Relaxed structures: Immm RbO(001) on C2/m Ga2O3(100)

3 cells of RbO(001) on 4 of Ga2O3(100), with [010] along [001]; the film is strained by −2.1% and −2.4% in the plane and +1.8% along its normal. The learned potential PET-MAD placed the film on the substrate, for up to three pairs of terminations. DFT then relaxed up to 6 Å on each side of the interface, with the rest of the substrate held and the rest of the film rigid, and the same atoms of each slab alone.

The interface (64 Ga, 132 O and 36 Rb atoms), relaxed in r2SCAN+rVV10:
232
Lattice="0 5.807 0 -12.1587 0 0 0 0 60.48" pbc="T T F"
O -10.641 1.219 7.531
O -7.601 1.219 7.531
O -4.562 1.219 7.531
O -1.522 1.219 7.531
O -10.639 4.522 7.549
O -7.599 4.522 7.549
O -4.56 4.522 7.549
O -1.52 4.522 7.549
Ga -9.121 5.777 7.808
Ga -6.081 5.777 7.808
Ga -3.042 5.777 7.808
Ga -0.002 5.777 7.808
Ga -10.639 2.866 8.408
Ga -7.6 2.866 8.408
Ga -4.56 2.866 8.408
Ga -1.52 2.866 8.408
O -9.12 2.854 9.47
O -6.08 2.854 9.47
O -3.04 2.854 9.47
O 0 2.854 9.47
O -9.119 5.8 9.698
O -6.079 5.8 9.698
O -3.04 5.8 9.698
O 0 5.8 9.698
Ga -10.639 5.769 10.713
Ga -7.599 5.769 10.713
Ga -4.559 5.769 10.713
Ga -1.52 5.769 10.713
Ga -9.121 2.958 11.419
Ga -6.081 2.958 11.419
Ga -3.042 2.958 11.419
Ga -0.002 2.958 11.419
O -10.64 1.573 11.623
O -7.6 1.573 11.623
O -4.561 1.573 11.623
O -1.521 1.573 11.623
O -10.641 4.153 11.554
O -7.601 4.153 11.554
O -4.561 4.153 11.554
O -1.522 4.153 11.554
O -9.119 2.749 13.442
O -6.079 2.749 13.442
O -3.04 2.749 13.442
O 0 2.749 13.442
O -9.119 0.141 13.53
O -6.079 0.141 13.53
O -3.04 0.141 13.53
O 0 0.141 13.53
Ga -10.639 1.353 13.61
Ga -7.599 1.353 13.61
Ga -4.559 1.353 13.61
Ga -1.52 1.353 13.61
Ga -9.119 4.341 14.418
Ga -6.079 4.341 14.418
Ga -3.04 4.341 14.418
Ga 0 4.341 14.418
O -10.639 1.485 15.541
O -7.599 1.485 15.541
O -4.559 1.485 15.541
O -1.52 1.485 15.541
O -10.639 4.299 15.457
O -7.599 4.299 15.457
O -4.559 4.299 15.457
O -1.52 4.299 15.457
Ga -9.119 1.442 16.579
Ga -6.079 1.442 16.579
Ga -3.04 1.442 16.579
Ga 0 1.442 16.579
Ga -10.639 4.431 17.387
Ga -7.599 4.431 17.387
Ga -4.559 4.431 17.387
Ga -1.52 4.431 17.387
O -9.119 5.643 17.467
O -6.079 5.643 17.467
O -3.04 5.643 17.467
O 0 5.643 17.467
O -9.119 3.035 17.555
O -6.079 3.035 17.555
O -3.04 3.035 17.555
O 0 3.035 17.555
O -10.639 4.206 19.384
O -7.599 4.206 19.384
O -4.559 4.206 19.384
O -1.52 4.206 19.384
O -10.639 1.599 19.472
O -7.599 1.599 19.472
O -4.559 1.599 19.472
O -1.52 1.599 19.472
Ga -9.119 2.811 19.552
Ga -6.079 2.811 19.552
Ga -3.04 2.811 19.552
Ga 0 2.811 19.552
Ga -10.639 5.799 20.359
Ga -7.599 5.799 20.359
Ga -4.559 5.799 20.359
Ga -1.52 5.799 20.359
O -9.119 5.756 21.398
O -6.079 5.756 21.398
O -3.04 5.756 21.398
O 0 5.756 21.398
O -9.119 2.943 21.482
O -6.079 2.943 21.482
O -3.04 2.943 21.482
O 0 2.943 21.482
Ga -10.639 2.9 22.521
Ga -7.599 2.9 22.521
Ga -4.559 2.9 22.521
Ga -1.52 2.9 22.521
Ga -9.119 0.081 23.328
Ga -6.079 0.081 23.328
Ga -3.04 0.081 23.328
Ga 0 0.081 23.328
O -10.639 1.293 23.408
O -7.599 1.293 23.408
O -4.559 1.293 23.408
O -1.52 1.293 23.408
O -10.639 4.492 23.497
O -7.599 4.492 23.497
O -4.559 4.492 23.497
O -1.52 4.492 23.497
O -9.119 5.663 25.326
O -6.079 5.664 25.326
O -3.04 5.664 25.327
O 0 5.664 25.326
O -9.119 3.079 25.402
O -6.08 3.078 25.404
O -3.04 3.077 25.405
O 0.001 3.078 25.404
Ga -10.638 4.278 25.502
Ga -7.6 4.278 25.502
Ga -4.56 4.276 25.498
Ga -1.519 4.276 25.498
Ga -9.119 1.464 26.243
Ga -6.079 1.464 26.246
Ga 0 1.464 26.247
Ga -3.039 1.463 26.251
O -10.637 1.434 27.28
O -7.601 1.434 27.279
O -4.561 1.435 27.284
O -1.518 1.435 27.285
O -10.637 4.381 27.459
O -7.601 4.381 27.46
O -4.561 4.381 27.454
O -1.519 4.381 27.453
Ga -9.119 4.368 28.515
Ga -6.077 4.368 28.506
Ga -3.039 4.368 28.498
Ga -0.002 4.368 28.504
Ga -10.633 1.457 29.167
Ga -7.604 1.457 29.166
Ga -4.565 1.457 29.174
Ga -1.515 1.458 29.175
O -12.153 2.734 29.445
O -6.085 2.734 29.446
O -3.04 2.733 29.44
O -12.153 0.186 29.462
O -9.118 0.184 29.47
O -6.085 0.186 29.464
O -3.04 0.187 29.457
O -9.118 2.734 29.451
Rb -11.184 4.378 31.986
Rb -7.168 4.375 31.979
Rb -3.099 4.368 32.03
O -5.139 3.648 33.73
O -9.175 3.653 33.739
O -1.056 3.651 33.73
O -9.174 5.112 33.736
O -5.138 5.109 33.726
O -1.058 5.112 33.726
Rb -9.153 1.48 35.313
Rb -5.109 1.476 35.307
Rb -1.044 1.479 35.307
Rb -3.096 4.383 35.444
Rb -11.199 4.385 35.45
Rb -7.15 4.383 35.451
O -11.178 0.739 37.178
O -7.125 0.737 37.179
O -3.073 0.737 37.172
O -11.179 2.224 37.177
O -7.125 2.222 37.177
O -3.073 2.222 37.169
Rb -9.151 1.48 38.906
Rb -5.098 1.48 38.906
Rb -1.045 1.48 38.906
Rb -11.178 4.383 38.977
Rb -7.125 4.383 38.977
Rb -3.072 4.383 38.977
O -9.151 3.627 40.73
O -5.098 3.627 40.73
O -1.046 3.627 40.73
O -9.151 5.139 40.73
O -5.098 5.139 40.73
O -1.046 5.139 40.73
Rb -11.177 4.383 42.482
Rb -7.125 4.383 42.482
Rb -3.072 4.383 42.482
Rb -9.151 1.48 42.553
Rb -5.098 1.48 42.553
Rb -1.045 1.48 42.553
O -11.178 0.724 44.306
O -7.125 0.724 44.306
O -3.072 0.724 44.306
O -11.178 2.236 44.305
O -7.125 2.236 44.305
O -3.072 2.236 44.305
Rb -9.151 1.48 46.058
Rb -5.098 1.48 46.058
Rb -1.045 1.48 46.058
Rb -11.178 4.383 46.129
Rb -7.125 4.383 46.129
Rb -3.072 4.383 46.129
O -9.155 3.629 47.864
O -5.103 3.629 47.864
O -1.05 3.629 47.864
O -9.152 5.131 47.867
O -5.099 5.131 47.867
O -1.046 5.131 47.867
Rb -9.155 1.48 49.608
Rb -5.102 1.48 49.608
Rb -1.049 1.48 49.608
Rb -11.178 4.381 49.682
Rb -7.125 4.381 49.682
Rb -3.073 4.381 49.682
O -11.185 0.724 51.358
O -7.132 0.724 51.358
O -3.079 0.724 51.358
O -11.184 2.234 51.361
O -7.131 2.234 51.361
O -3.078 2.234 51.361
Rb -9.159 1.474 52.956
Rb -5.107 1.474 52.956
Rb -1.054 1.474 52.956

The strained slab of Immm RbO(001) alone (36 O and 36 Rb atoms), relaxed in r2SCAN+rVV10:
72
Lattice="0 5.807 0 -12.1587 0 0 0 0 34.56" pbc="T T F"
Rb -11.197 4.392 6.872
Rb -7.146 4.39 6.872
Rb -3.092 4.389 6.87
O -9.171 3.644 8.428
O -5.118 3.643 8.425
O -1.065 3.644 8.425
O -9.171 5.146 8.426
O -5.118 5.145 8.422
O -1.066 5.145 8.423
Rb -9.149 1.492 10.095
Rb -5.096 1.491 10.093
Rb -1.043 1.492 10.093
Rb -11.196 4.397 10.214
Rb -7.14 4.396 10.214
Rb -3.089 4.396 10.213
O -11.171 0.747 11.929
O -7.117 0.746 11.929
O -3.065 0.746 11.928
O -11.171 2.241 11.927
O -7.117 2.241 11.927
O -3.065 2.241 11.926
Rb -9.141 1.495 13.669
Rb -5.088 1.495 13.669
Rb -1.035 1.495 13.669
Rb -11.168 4.399 13.741
Rb -7.115 4.399 13.741
Rb -3.062 4.399 13.741
O -9.141 3.643 15.493
O -5.088 3.643 15.493
O -1.036 3.643 15.493
O -9.141 5.155 15.493
O -5.088 5.155 15.493
O -1.036 5.155 15.493
Rb -11.167 4.399 17.245
Rb -7.114 4.399 17.245
Rb -3.062 4.399 17.245
Rb -9.141 1.495 17.316
Rb -5.088 1.495 17.316
Rb -1.035 1.495 17.316
O -11.168 0.739 19.069
O -7.115 0.739 19.069
O -3.062 0.739 19.069
O -11.168 2.251 19.069
O -7.115 2.251 19.069
O -3.062 2.251 19.069
Rb -9.141 1.495 20.821
Rb -5.088 1.495 20.821
Rb -1.035 1.495 20.821
Rb -11.168 4.399 20.892
Rb -7.115 4.399 20.892
Rb -3.062 4.399 20.892
O -9.146 3.645 22.628
O -5.093 3.645 22.628
O -1.04 3.645 22.628
O -9.142 5.147 22.63
O -5.089 5.147 22.63
O -1.036 5.147 22.63
Rb -9.145 1.496 24.372
Rb -5.092 1.496 24.372
Rb -1.039 1.496 24.372
Rb -11.168 4.397 24.445
Rb -7.115 4.397 24.445
Rb -3.063 4.397 24.445
O -11.175 0.74 26.122
O -7.122 0.74 26.122
O -3.069 0.74 26.122
O -11.174 2.249 26.124
O -7.121 2.249 26.124
O -3.068 2.249 26.124
Rb -9.149 1.49 27.719
Rb -5.097 1.49 27.719
Rb -1.044 1.49 27.719
